Relaxed structures from a DFT study of interstitial H in amorphous In-Ga-Zn oxide (In:Ga:Zn = 4:2:3)

They can include metastable forms and reference structures, such as a clean host or a free molecule. Learned potentials proposed many of the starting structures, and made any amorphous part.

A periodic cell (Ga16HIn32O96Zn24, charge -1), relaxed in HSE06:
169
Lattice="12.8314 0 0 0 12.8314 0 0 0 12.8314" pbc="T T T"
Zn 0.716 1.498 0.111
In 6.736 1.689 0.242
O 4.857 2.724 0.179
Zn 7.272 9.493 0.175
O 0.761 12.314 0.213
O 12.367 4.533 0.385
O 2.197 9.452 0.399
O 5.452 10.321 0.356
O 9.596 12.585 0.444
Zn 4.067 8.991 0.539
O 8.591 2.681 0.681
O 6.264 5.677 0.746
Zn 8.352 6.131 0.799
O 1.963 6.471 1.14
O 1.972 2.307 1.185
In 1.73 4.341 1.194
O 7.826 7.935 1.175
In 3.73 1.104 1.258
In 10.363 1.632 1.523
Zn 5.296 4.14 1.518
O 11.812 7.164 1.491
O 5.858 0.492 1.635
Zn 11.434 9.161 1.619
In 1.647 10.981 1.633
O 7.728 10.705 1.755
O 9.175 5.049 2.194
O 4.633 7.88 2.183
In 5.738 11.287 2.234
O 3.532 11.776 2.203
In 11.395 5.038 2.277
Zn 6.381 7.105 2.256
In 9.367 11.714 2.408
O 11.252 12.695 2.408
O 3.623 4.48 2.504
Zn 3.476 6.38 2.463
O 6.529 3.131 2.6
O 0.384 9.464 2.631
Ga 8.324 3.355 2.72
O 11.273 3.036 2.806
In 0.756 7.367 2.753
Zn 8.196 8.957 2.827
O 10.056 9.702 2.949
O 0.622 5.16 3.037
O 9.001 1.641 3.24
O 3.946 1.491 3.389
Zn 5.937 1.405 3.516
O 1.149 11.895 3.497
O 6.186 9.6 3.646
O 7.798 7.081 3.74
Ga 12.324 12.598 3.835
O 10.953 6.206 3.998
O 2.604 7.368 3.97
Zn 3.528 3.243 4.071
Ga 9.161 5.857 4.087
In 4.383 8.618 4.141
O 5.546 12.251 4.223
In 3.383 12.395 4.249
O 8.537 11.896 4.336
O 1.678 2.788 4.441
O 8.862 4.036 4.462
Ga 0.725 4.311 4.649
In 0.695 10.074 4.695
In 10.579 2.601 4.765
O 0.175 7.914 4.874
Zn 10.127 10.005 4.934
O 3.037 10.128 4.892
O 11.67 11.248 4.998
O 12.308 1.107 5.088
O 5.359 7.089 5.111
In 6.863 10.822 5.225
Ga 8.224 0.623 5.289
O 6.927 1.97 5.285
O 12.01 3.918 5.552
Ga 1.19 1.569 5.717
O 2.117 0.016 5.837
O 8.409 9.419 5.81
O 4.245 3.651 5.919
In 11.376 6.938 5.931
In 7.321 7.383 5.856
O 1.649 5.188 6.026
Zn 5.012 5.459 5.984
O 9.239 6.525 5.996
In 1.808 7.221 5.983
O 9.806 1.102 6.072
Zn 7.802 3.638 6.051
Zn 11.204 12.607 6.458
O 11.046 8.943 6.579
O 5.333 10.236 6.557
Zn 5.539 2.236 6.668
O 6.837 5.194 6.658
Ga 3.483 9.899 6.723
O 7.311 12.429 6.7
O 1.019 10.208 6.777
O 9.455 3.52 7.127
O 3.3 8.107 7.069
O 4.356 0.853 7.225
O 1.279 2.463 7.326
H 6.068 8.786 7.404
In 2.823 4.074 7.51
In 12.434 3.934 7.586
Zn 9.454 5.404 7.602
Zn 9.385 9.312 7.559
Zn 1.652 11.985 7.569
O 11.41 5.766 7.691
O 0.481 7.617 7.69
O 6.704 8.114 7.722
Ga 12.547 9.277 7.689
O 4.363 5.622 7.933
O 10.009 11.458 7.864
In 5.358 11.926 7.882
O 12.524 12.633 7.945
O 3.366 11.058 8.133
Ga 8.333 12.078 8.225
O 6.449 2.786 8.392
In 9.638 2.366 8.737
In 6.303 4.843 8.745
Ga 3.89 7.276 8.686
O 11.728 2.382 8.793
O 1.202 4.647 8.789
Ga 3.691 1.324 8.896
O 6.987 11.046 8.949
O 8.308 5.333 9.138
O 2.081 0.466 9.246
O 8.351 0.826 9.192
Ga 11.488 11.659 9.237
Ga 0.305 1.224 9.26
O 9.043 8.585 9.285
O 11.852 9.84 9.293
O 3.541 3.078 9.41
In 0.421 6.506 9.409
O 4.809 8.644 9.479
O 5.19 0.52 9.667
In 6.923 9.083 9.732
O 2.507 6.866 9.787
Ga 6.733 1.555 9.857
Zn 3.612 10.066 9.987
Zn 1.9 3.746 10.383
In 8.92 6.681 10.497
O 1.769 10.307 10.495
O 12.612 12.64 10.499
O 5.432 5.16 10.644
O 11.926 5.301 10.568
O 9.896 2.888 10.729
O 10.23 11.658 10.675
O 0.721 2.315 10.882
In 10.197 9.542 10.906
O 7.091 7.494 11.13
O 7.031 2.817 11.197
In 1.867 12.22 11.152
In 11.796 3.372 11.386
Zn 4.419 3.722 11.405
O 0.554 7.505 11.407
O 8.147 10.082 11.431
In 5.104 11.738 11.451
O 6.855 0.161 11.631
O 10.324 7.646 11.624
Zn 8.483 11.994 11.716
Ga 8.604 3.545 11.809
Ga 5.801 6.454 11.898
In 2.484 6.734 11.881
Zn 0.724 9.412 11.853
O 2.613 4.595 11.977
O 9.034 5.267 12.084
O 3.491 0.141 12.218
O 4.332 7.458 12.225
In 11.852 6.467 12.335
In 11.516 12.223 12.371
O 11.716 10.041 12.625
O 11.643 1.622 12.723

A periodic cell (Ga16In32O96Zn24), relaxed in r2SCAN:
168
Lattice="12.8314 0 0 0 12.8314 0 0 0 12.8314" pbc="T T T"
Zn 0.686 1.496 0.098
Zn 7.302 9.443 0.113
O 5.434 10.341 0.124
O 4.782 2.736 0.152
O 0.733 12.303 0.21
In 6.759 1.841 0.373
O 12.35 4.487 0.412
O 2.205 9.434 0.409
O 9.584 12.541 0.454
Zn 4.071 8.997 0.555
O 8.683 2.712 0.735
O 6.284 5.624 0.765
Zn 8.387 6.172 0.778
O 5.644 0.257 1.106
O 2 6.493 1.136
In 3.649 1.139 1.223
O 1.915 2.321 1.19
In 1.703 4.373 1.172
O 7.79 7.934 1.182
Zn 5.233 4.142 1.5
O 11.8 7.14 1.473
In 10.357 1.565 1.559
In 1.609 10.968 1.644
Zn 11.361 9.107 1.652
O 7.661 10.677 1.704
O 9.099 5.072 2.203
O 4.646 7.911 2.189
In 5.698 11.24 2.21
O 3.53 11.707 2.19
In 11.328 5.025 2.295
Zn 6.366 7.044 2.28
O 6.529 2.927 2.406
In 9.337 11.657 2.392
O 11.25 12.66 2.424
O 3.622 4.474 2.542
Zn 3.502 6.386 2.465
O 0.334 9.459 2.617
Ga 8.352 3.292 2.705
In 0.759 7.354 2.749
O 11.051 3.026 2.902
Zn 8.105 8.925 2.881
O 0.584 5.142 3.033
O 9.986 9.64 2.971
O 8.775 1.436 3.23
O 3.957 1.48 3.329
O 1.151 11.938 3.5
Zn 5.907 1.45 3.642
O 6.148 9.628 3.661
O 7.684 7.099 3.79
Ga 12.32 12.639 3.862
O 10.851 6.21 3.989
O 2.612 7.339 3.976
Zn 3.529 3.215 4.095
Ga 9.042 5.876 4.098
O 5.621 12.33 4.096
In 4.375 8.6 4.201
In 3.362 12.366 4.226
O 8.789 4.003 4.426
O 8.643 11.705 4.395
O 1.684 2.781 4.469
Ga 0.769 4.336 4.666
In 0.646 10.058 4.673
O 2.969 10.151 4.83
O 0.187 7.875 4.88
Zn 10.021 10.085 4.947
In 10.584 2.7 4.963
O 11.665 11.261 4.996
Ga 8.26 0.599 5.111
O 12.322 1.147 5.128
O 5.315 7.041 5.181
O 6.897 1.948 5.308
In 6.816 10.834 5.274
O 12.059 4.014 5.606
Ga 1.196 1.588 5.775
O 2.188 0.066 5.88
O 4.271 3.522 5.936
Zn 4.983 5.351 5.95
In 11.326 6.957 5.89
O 9.79 1.057 6.008
Zn 7.769 3.574 6.021
O 9.158 6.533 6.011
In 1.851 7.2 6.02
O 8.221 9.338 5.998
O 1.703 5.159 6.061
In 7.188 7.364 6.116
Zn 11.184 12.608 6.445
O 11.022 8.992 6.511
O 5.18 10.359 6.474
O 6.822 5.092 6.614
O 7.31 12.458 6.619
Ga 3.352 9.962 6.694
Zn 5.607 2.15 6.8
O 1.032 10.224 6.758
O 9.516 3.489 6.989
O 3.386 8.152 7.012
O 4.43 0.781 7.419
O 1.252 2.463 7.422
Zn 9.462 5.378 7.539
In 2.885 4.029 7.558
Ga 12.524 9.295 7.642
Zn 9.427 9.402 7.577
Zn 1.644 12.023 7.58
In 12.492 4.061 7.665
O 11.381 5.837 7.692
O 0.505 7.655 7.689
O 9.989 11.475 7.846
O 4.317 5.573 7.893
O 12.518 12.68 7.917
In 5.278 11.764 8.034
Ga 8.3 12.148 8.145
O 6.368 7.349 8.175
O 3.236 10.977 8.234
O 6.403 2.792 8.532
Ga 4.371 7.4 8.498
In 6.348 4.979 8.719
In 9.577 2.516 8.761
O 11.714 2.498 8.848
O 1.327 4.742 8.849
O 7.031 11.019 8.922
O 8.352 0.875 9.146
Ga 3.727 1.26 9.058
Ga 0.303 1.291 9.199
O 8.462 5.069 9.164
O 9.018 8.521 9.215
O 11.809 9.861 9.234
Ga 11.465 11.696 9.209
O 2.065 0.452 9.253
In 0.593 6.616 9.446
O 3.563 3.023 9.528
O 4.838 9.001 9.492
O 2.737 7.327 9.716
In 6.93 8.987 9.663
Zn 3.033 9.425 9.796
O 5.168 0.367 9.913
Ga 6.773 1.56 9.97
Zn 1.901 3.74 10.438
In 8.993 6.602 10.414
O 12.033 5.276 10.534
O 12.558 12.691 10.467
O 5.414 5.224 10.618
O 1.583 10.264 10.561
O 10.234 11.634 10.668
O 9.871 2.813 10.787
O 0.745 2.295 10.894
In 10.183 9.519 10.856
In 1.752 12.201 11.1
O 7.202 7.446 11.166
O 7.004 2.93 11.294
Zn 4.483 3.717 11.334
In 11.79 3.343 11.357
O 0.636 7.477 11.43
O 8.134 10.087 11.381
O 10.41 7.617 11.503
O 7.079 0.358 11.605
Zn 8.54 11.986 11.665
Ga 8.632 3.584 11.848
In 2.604 6.769 11.843
Ga 5.874 6.437 11.916
In 5.274 12.15 11.906
O 2.641 4.65 11.968
Zn 0.637 9.37 11.996
O 9.161 5.287 12.111
O 3.369 0.086 12.173
O 4.441 7.501 12.239
In 11.876 6.412 12.315
In 11.5 12.205 12.377
O 11.624 1.602 12.736
O 11.672 10.004 12.664
